Relaxed surfaces of SiSrLiNaO4 (I-4)

Miller indices refer to the conventional cell with roughly a = 5.3 Å, c = 6.7 Å. A slab's termination, or an adsorbate's site, needn't be the most stable one. Unless it was free, the lattice is the bulk crystal's, which may come from another functional.

A (100) slab (4 Li, 4 Na, 16 O, 4 Si and 4 Sr atoms), relaxed in r2SCAN:
32
Lattice="5.3472 0 0 0 6.6711 0 0 0 25.5625" pbc="T T F"
Na 2.601 6.24 7.369
O 0.525 5.441 7.731
O 4.32 0.999 7.924
Si 0.012 6.659 8.688
Sr 0.111 3.355 8.873
Li 2.991 1.519 9.047
O 1.29 0.918 9.207
O 4.643 6.024 10.037
O 3.672 2.476 10.389
O 1.579 4.141 10.654
Na 0.048 1.356 11.281
Si 2.689 3.236 11.455
Li 5.317 4.89 11.532
Sr 2.657 6.408 11.462
O 1.867 2.177 12.402
O 3.666 4.196 12.36
O 4.354 0.86 13.202
O 0.807 5.512 13.16
Li 2.704 1.554 14.031
Sr 0.017 3.073 14.101
Si 5.332 6.572 14.108
Na 2.626 4.692 14.282
O 1.094 0.805 14.909
O 4.349 5.812 15.174
O 3.378 2.689 15.526
O 1.383 4.254 16.356
Li 5.03 4.855 16.516
Sr 2.562 0.02 16.689
Si 2.662 3.324 16.875
O 3.701 4.335 17.639
O 2.149 2.106 17.832
Na 0.073 2.904 18.193

A (101) slab (6 Li, 6 Na, 24 O, 6 Si and 6 Sr atoms), relaxed in r2SCAN with the first 18 atoms held:
48
Lattice="5.3472 0 0 0 8.5496 0 0 0 27.917" pbc="T T F"
Sr 2.674 3.533 11.872
Sr 0 7.808 11.872
O 0.84 1.811 12.546
O 3.513 6.086 12.546
Na 2.674 0.56 12.915
Na 0 4.834 12.915
O 4.276 3.106 13.88
O 1.603 7.38 13.88
Si 0 1.861 13.958
Si 2.674 6.136 13.958
O 4.508 0.472 14.217
O 1.834 4.746 14.217
Li 2.674 3.162 15.002
Li 0 7.437 15.002
O 1.071 2.055 15.19
O 3.744 6.33 15.19
Sr 2.674 0.189 16.045
Sr 0 4.464 16.045
Sr 5.345 2.604 8.168
O 0.51 4.972 8.283
O 3.664 0.896 8.375
Na 5.28 7.725 8.501
Na 2.641 4.847 8.946
Si 2.731 0.938 9.733
O 1.759 2.29 9.681
Si 5.301 5.155 9.82
O 4.245 6.379 9.868
O 1.723 8.218 10
O 4.498 3.755 10.165
Li 2.653 6.663 10.818
Li 0.006 2.152 10.939
O 1.17 5.363 10.897
O 3.757 1.066 11.025
O 3.579 2.955 16.836
O 0.8 6.994 16.756
Na 2.659 5.731 17.017
Na 5.259 1.428 17.407
O 1.93 1.363 18.158
Si 2.641 2.8 18.186
O 1.493 4.006 18.16
Si 0.003 7.004 18.205
O 4.184 8.143 18.172
O 4.496 5.593 18.413
Li 5.097 3.904 18.879
Li 2.513 8.473 19.056
O 1.177 7.077 19.361
O 3.542 3.114 19.515
Sr 2.653 5.31 19.935

A (112) slab (5 Li, 5 Na, 20 O, 5 Si and 5 Sr atoms), relaxed in r2SCAN with the first 16 atoms held:
40
Lattice="5.0421 0 0 0 7.5621 0 0 0 27.7903" pbc="T T F"
O 1.661 0.163 12.586
O 4.581 5.132 12.703
O 4.826 2.43 12.919
O 2.47 3.618 13.3
Sr 4.093 0 13.502
Li 1.572 1.891 13.502
Si 4.093 3.781 13.502
Na 1.572 5.672 13.502
O 4.496 3.945 15.088
O 2.374 1.351 15.204
O 2.619 6.211 15.42
O 0.263 7.399 15.802
Si 1.887 0 16.004
Na 4.408 1.891 16.004
Sr 1.887 3.781 16.004
Li 4.408 5.672 16.004
Na 0.682 4.233 6.871
O 3.865 5.044 7.654
O 4.185 2.275 8.027
O 1.855 3.539 8.494
Si 3.469 3.692 8.525
Li 0.88 2.058 8.646
Sr 3.445 7.241 8.743
O 1.726 1.151 10.05
O 3.917 3.927 10.1
O 1.999 6.139 10.49
Sr 1.236 3.852 10.933
O 4.649 7.351 10.866
Na 3.715 1.883 10.996
Si 1.237 7.481 11.018
Li 3.777 5.57 11.08
O 2.267 0.141 17.617
O 0.121 4.964 17.574
O 2.987 3.44 18.139
O 0.273 2.302 18.159
Li 2.039 1.89 18.256
Sr 4.799 7.24 18.293
Si 4.555 3.745 18.518
Na 2.028 4.284 20.005
O 4.696 4.281 20.042

A (001) slab (4 Li, 4 Na, 16 O, 4 Si and 4 Sr atoms), relaxed in r2SCAN with the first 10 atoms held:
32
Lattice="5.3472 0 0 0 5.3472 0 0 0 28.7421" pbc="T T F"
Si 0 0 12.703
Sr 2.674 2.674 12.703
O 0.84 1.071 13.625
O 4.508 4.276 13.625
Na 2.674 0 14.371
Li 0 2.674 14.371
O 3.744 1.834 15.117
O 1.603 3.513 15.117
Sr 0 0 16.039
Si 2.674 2.674 16.039
Li 0 2.674 7.745
O 3.887 1.916 8.482
O 1.46 3.431 8.482
Si 2.674 2.674 9.313
Sr 0 0 9.513
O 1.876 1.579 10.268
O 3.471 3.768 10.268
Na 0 2.674 10.932
Li 2.674 0 10.994
O 4.293 0.843 11.769
O 1.055 4.505 11.769
O 1.846 1.601 16.967
O 3.501 3.746 16.967
Na 0 2.674 17.729
Li 2.674 0 17.783
O 4.32 0.883 18.478
O 1.027 4.464 18.478
Sr 2.674 2.674 19.219
Si 0 0 19.443
O 0.996 1.007 20.287
O 4.351 4.34 20.287
Na 2.674 0 21.259
